Relaxed point defects in Cu2CrSe4 (P-42m)

Each is one defect in a periodic cell, named by the atoms that it adds and removes. Nearby atoms may have rearranged, and its site needn't be the most stable one. Unless it was free, the lattice is the bulk crystal's, which may come from another functional.

V in place of one Cr atom (Cr15Cu32Se64V, charge -1), relaxed in r2SCAN+rVV10:
112
Lattice="-10.7401 -10.7401 0 10.7401 -10.7401 0 0 -10.7401 10.8191" pbc="T T T"
Cr -5.368 -16.109 0.003
Cu -2.684 -16.104 0.001
Cr 0.001 -16.089 -0.001
Cu -5.364 -13.424 0.002
Cu 0.001 -13.417 -0.001
V -10.736 -10.738 -0.001
Cu -8.019 -10.737 0.001
Cu -2.675 -10.74 0
Cr 0.002 -10.739 0
Cu 2.679 -10.739 -0.001
Cr 5.353 -10.74 0
Cu 8.026 -10.741 0.001
Cu 0.001 -8.061 0
Cu 5.366 -8.055 0.002
Cr 0.002 -5.388 -0.001
Cu 2.686 -5.375 0.001
Se 1.309 -20.171 1.403
Se -1.25 -17.351 1.397
Se 4.11 -17.371 1.389
Se -4.111 -14.852 1.404
Se 1.267 -14.835 1.4
Se 6.632 -14.849 1.392
Se -6.609 -11.988 1.398
Se -1.254 -11.995 1.401
Se 4.096 -12.006 1.398
Se 9.438 -12.046 1.402
Se -4.093 -9.473 1.4
Se 1.257 -9.484 1.402
Se 6.612 -9.49 1.401
Se -1.265 -6.644 1.398
Se 4.113 -6.628 1.402
Se 1.251 -4.129 1.4
Se 1.246 -22.725 4.004
Se -1.244 -20.235 4.004
Se 4.114 -20.225 4.008
Se -4.111 -17.368 4.01
Se 1.256 -17.368 4.009
Se 6.629 -17.368 4.011
Se -6.627 -14.853 4.008
Se -1.257 -14.852 4.009
Se 4.113 -14.852 4.009
Se 9.487 -14.853 4.008
Se -4.109 -11.998 4.011
Se 1.264 -12.003 4.006
Se 6.63 -11.994 4.009
Se -1.262 -9.478 4.005
Se 4.113 -9.482 4.008
Se 1.26 -6.629 4.01
Cu 0.002 -24.163 5.408
Cu -2.683 -21.478 5.409
Cr 0.001 -21.479 5.418
Cu 2.684 -21.481 5.407
Cu -5.37 -18.795 5.409
Cu -0.002 -18.796 5.408
Cu 5.37 -18.796 5.409
Cu -8.054 -16.11 5.409
Cr -5.369 -16.109 5.409
Cu -2.685 -16.11 5.409
Cr 0 -16.109 5.409
Cu 2.684 -16.11 5.409
Cr 5.371 -16.109 5.409
Cu 8.057 -16.11 5.409
Cu -5.37 -13.425 5.409
Cu -0.002 -13.423 5.41
Cu 5.37 -13.423 5.409
Cr -5.369 -10.74 5.409
Cu -2.683 -10.741 5.411
Cr 0.001 -10.74 5.4
Cu 2.684 -10.738 5.409
Cr 5.371 -10.739 5.409
Cu 0.002 -8.056 5.41
Cr 0.002 -5.37 5.409
Se 1.258 -25.592 6.809
Se -1.263 -22.743 6.811
Se 4.111 -22.739 6.807
Se -4.112 -20.222 6.81
Se 1.263 -20.217 6.812
Se 6.627 -20.225 6.81
Se -6.628 -17.368 6.808
Se -1.259 -17.369 6.808
Se 4.111 -17.368 6.807
Se 9.485 -17.368 6.809
Se -4.112 -14.852 6.81
Se 1.255 -14.852 6.81
Se 6.628 -14.852 6.808
Se -1.245 -11.986 6.814
Se 4.111 -11.995 6.809
Se 1.245 -9.495 6.814
Se 1.251 -28.09 9.419
Se -1.265 -25.575 9.418
Se 4.115 -25.592 9.414
Se -4.092 -22.747 9.42
Se 1.258 -22.735 9.417
Se 6.615 -22.731 9.422
Se -6.606 -20.231 9.416
Se -1.252 -20.225 9.415
Se 4.099 -20.215 9.417
Se 9.436 -20.175 9.412
Se -4.109 -17.367 9.416
Se 1.268 -17.384 9.42
Se 6.633 -17.371 9.428
Se -1.247 -14.869 9.418
Se 4.112 -14.85 9.426
Se 1.311 -12.046 9.417
Cu -0.001 -29.502 10.816
Cu 2.686 -26.844 10.816
Cu 5.365 -24.164 10.817
Cr -5.347 -21.479 10.818
Cu -5.364 -18.794 10.816
Cr -5.368 -16.109 10.814
Cu -2.683 -16.115 10.817
Cu 0.002 -13.456 10.818

V in place of one Cr atom (Cr15Cu32Se64V, atomic moments summing to 0.7 μB), relaxed in r2SCAN+rVV10:
112
Lattice="-10.7401 -10.7401 0 10.7401 -10.7401 0 0 -10.7401 10.8191" pbc="T T T"
V 0.005 -21.473 0.005
Cu 0.005 -18.756 0.005
Cr -5.366 -16.105 0.003
Cu -2.681 -16.107 0.003
Cr 0.005 -16.084 0
Cu -5.366 -13.421 0.002
Cu 0.002 -13.414 -0.001
Cu -8.014 -10.736 0.005
Cu -2.674 -10.74 -0.001
Cr 0.003 -10.736 -0.001
Cu 2.679 -10.74 -0.001
Cr 5.352 -10.735 -0.001
Cu 8.024 -10.74 0
Cu 0.002 -8.061 -0.001
Cu 5.369 -8.051 0.003
Cr 0.004 -5.388 -0.001
Cu 2.688 -5.373 0.002
Se 1.305 -20.176 1.414
Se 4.12 -17.36 1.398
Se -1.236 -17.337 1.41
Se -4.112 -14.852 1.406
Se 6.629 -14.85 1.395
Se 1.268 -14.835 1.401
Se -6.597 -11.975 1.41
Se -1.247 -11.988 1.407
Se 4.103 -11.998 1.402
Se 9.446 -12.036 1.408
Se -4.095 -9.472 1.4
Se 1.254 -9.486 1.406
Se 6.607 -9.495 1.407
Se -1.258 -6.636 1.402
Se 4.122 -6.618 1.408
Se 1.246 -4.133 1.406
Se 1.247 -22.727 4.007
Se -1.247 -20.234 4.007
Se 4.114 -20.224 4.009
Se -4.11 -17.369 4.011
Se 1.257 -17.368 4.011
Se 6.63 -17.369 4.012
Se -6.627 -14.852 4.009
Se -1.257 -14.851 4.01
Se 4.113 -14.852 4.01
Se 9.486 -14.852 4.01
Se -4.108 -11.999 4.013
Se 1.264 -12.003 4.008
Se 6.631 -11.995 4.011
Se -1.261 -9.479 4.007
Se 4.113 -9.482 4.009
Se 1.26 -6.63 4.012
Cu 0.002 -24.163 5.409
Cu -2.683 -21.478 5.41
Cr 0.001 -21.479 5.417
Cu 2.684 -21.481 5.407
Cu -5.37 -18.795 5.409
Cu -0.001 -18.796 5.408
Cu 5.37 -18.795 5.409
Cu -8.054 -16.11 5.409
Cr -5.369 -16.109 5.409
Cu -2.684 -16.11 5.409
Cr 0.001 -16.109 5.409
Cu 2.685 -16.11 5.409
Cr 5.371 -16.109 5.409
Cu 8.057 -16.11 5.409
Cu -5.37 -13.425 5.409
Cu -0.001 -13.423 5.41
Cu 5.37 -13.423 5.409
Cr -5.369 -10.74 5.409
Cu -2.682 -10.741 5.411
Cr 0.002 -10.74 5.402
Cu 2.684 -10.738 5.409
Cr 5.371 -10.739 5.409
Cu 0.002 -8.057 5.41
Cr 0.002 -5.37 5.409
Se 1.26 -25.592 6.809
Se -1.262 -22.743 6.81
Se 4.11 -22.739 6.805
Se -4.111 -20.222 6.809
Se 1.263 -20.217 6.811
Se 6.629 -20.223 6.809
Se -6.628 -17.369 6.806
Se -1.258 -17.37 6.806
Se 4.111 -17.369 6.806
Se 9.484 -17.369 6.807
Se -4.111 -14.851 6.808
Se 1.257 -14.851 6.809
Se 6.629 -14.851 6.807
Se -1.246 -11.988 6.812
Se 4.111 -11.996 6.807
Se 1.248 -9.493 6.811
Se 1.244 -28.082 9.412
Se -1.259 -25.578 9.416
Se 4.12 -25.594 9.411
Se -4.098 -22.738 9.415
Se 1.253 -22.728 9.411
Se 6.606 -22.716 9.41
Se -6.601 -20.235 9.412
Se -1.248 -20.226 9.411
Se 4.102 -20.213 9.417
Se 9.446 -20.176 9.416
Se -4.114 -17.359 9.41
Se 1.266 -17.378 9.416
Se 6.628 -17.361 9.422
Se -1.237 -14.874 9.41
Se 4.119 -14.852 9.421
Se 1.303 -12.031 9.415
Cu 2.688 -26.847 10.816
Cu 5.368 -24.161 10.815
Cr -5.344 -21.474 10.818
Cu -5.366 -18.791 10.816
Cr -5.366 -16.105 10.814
Cu -2.681 -16.113 10.815
Cu 0.004 -13.457 10.816

V in place of one Cr atom (Cr7Cu16Se32V, atomic moments summing to 0.7 μB), loosely relaxed in HSE06:
56
Lattice="0 0 -10.8191 0 10.7401 -5.4095 10.7401 0 -5.4095" pbc="T T T"
V 10.736 10.734 -21.616
Se 9.445 9.442 -20.238
Se 9.506 6.624 -17.628
Se 6.626 9.505 -17.627
Cr 5.369 5.369 -16.223
Cu 8.054 5.384 -16.225
Cu 5.384 8.054 -16.225
Se 4.14 4.138 -14.834
Se 9.524 4.17 -14.83
Se 6.586 6.586 -14.807
Se 4.171 9.523 -14.829
Se 9.52 9.516 -14.823
Se 4.178 1.211 -12.234
Se 9.535 1.22 -12.234
Se 6.601 4.146 -12.228
Se 1.21 4.175 -12.235
Se 4.145 6.6 -12.227
Se 9.535 6.575 -12.228
Se 1.224 9.531 -12.232
Se 6.576 9.533 -12.226
Cu 2.729 0.018 -10.812
Cr 5.402 0 -10.82
Cu 8.074 0 -10.823
Cu 0.017 2.727 -10.813
Cu 5.378 2.683 -10.827
Cr 10.738 5.341 -10.817
Cr 0.001 5.399 -10.821
Cu 2.683 5.374 -10.828
Cr 5.37 5.369 -10.826
Cu 8.056 5.369 -10.828
Cu 0.002 8.071 -10.824
Cu 5.369 8.054 -10.828
Cr 5.343 10.738 -10.817
Se 6.62 1.234 -9.421
Se 1.265 1.267 -9.373
Se 4.135 4.134 -9.439
Se 9.493 4.107 -9.441
Se 1.234 6.616 -9.421
Se 6.596 6.595 -9.426
Se 4.109 9.493 -9.439
Se 4.129 1.248 -6.805
Se 9.478 1.28 -6.812
Se 1.248 4.128 -6.805
Se 6.603 4.148 -6.802
Se 4.147 6.601 -6.802
Se 1.284 9.477 -6.811
Cr 0.004 0.001 -5.405
Cu 2.672 0.012 -5.415
Cu 8.017 0.01 -5.413
Cu 0.013 2.67 -5.416
Cu 5.379 2.684 -5.402
Cu 2.684 5.377 -5.402
Cu 0.014 8.014 -5.412
Se 1.214 1.214 -3.987
Se 6.563 1.202 -3.985
Se 1.202 6.559 -3.984

V in place of one Cr atom (Cr7Cu16Se32V, charge -1), loosely relaxed in HSE06:
56
Lattice="0 0 -10.8191 0 10.7401 -5.4095 10.7401 0 -5.4095" pbc="T T T"
Se 9.456 9.451 -20.233
Se 9.505 6.63 -17.624
Se 6.63 9.503 -17.623
Cu 10.738 2.725 -16.232
Cr 5.371 5.37 -16.222
Cu 8.055 5.385 -16.227
Cu 5.38 8.055 -16.227
Cu 8.074 10.739 -16.226
Se 4.141 4.138 -14.829
Se 9.518 4.168 -14.834
Se 6.594 6.596 -14.82
Se 4.168 9.521 -14.832
Se 9.526 9.523 -14.818
Se 4.173 1.22 -12.223
Se 9.525 1.219 -12.231
Se 6.603 4.144 -12.223
Se 1.217 4.169 -12.224
Se 4.141 6.601 -12.222
Se 9.524 6.578 -12.217
Se 1.223 9.523 -12.229
Se 6.579 9.519 -12.217
V 0.005 0.002 -10.821
Cu 2.729 0.004 -10.82
Cr 5.399 0 -10.82
Cu 5.382 2.684 -10.821
Cr -0.001 5.396 -10.821
Cu 2.683 5.375 -10.822
Cr 5.37 5.37 -10.825
Cu 8.056 5.361 -10.819
Cu 0.002 8.071 -10.817
Cu 5.358 8.055 -10.818
Cu 8.019 10.737 -10.818
Se 6.623 1.234 -9.42
Se 1.292 1.293 -9.414
Se 4.138 4.135 -9.438
Se 9.503 4.114 -9.427
Se 1.234 6.617 -9.42
Se 6.597 6.597 -9.429
Se 4.117 9.504 -9.424
Se 4.123 1.237 -6.807
Se 9.452 1.29 -6.817
Se 1.238 4.12 -6.808
Se 6.606 4.141 -6.795
Se 4.139 6.603 -6.795
Se 1.296 9.454 -6.814
Cr 0.004 0.001 -5.409
Cu 2.674 0 -5.411
Cr 5.35 0 -5.408
Cu -0.001 2.671 -5.412
Cu 5.363 2.683 -5.407
Cr 0.001 5.347 -5.408
Cu 2.684 5.357 -5.409
Cu 0.005 8.016 -5.408
Se 1.218 1.217 -3.998
Se 6.575 1.215 -4.005
Se 1.218 6.568 -4.005
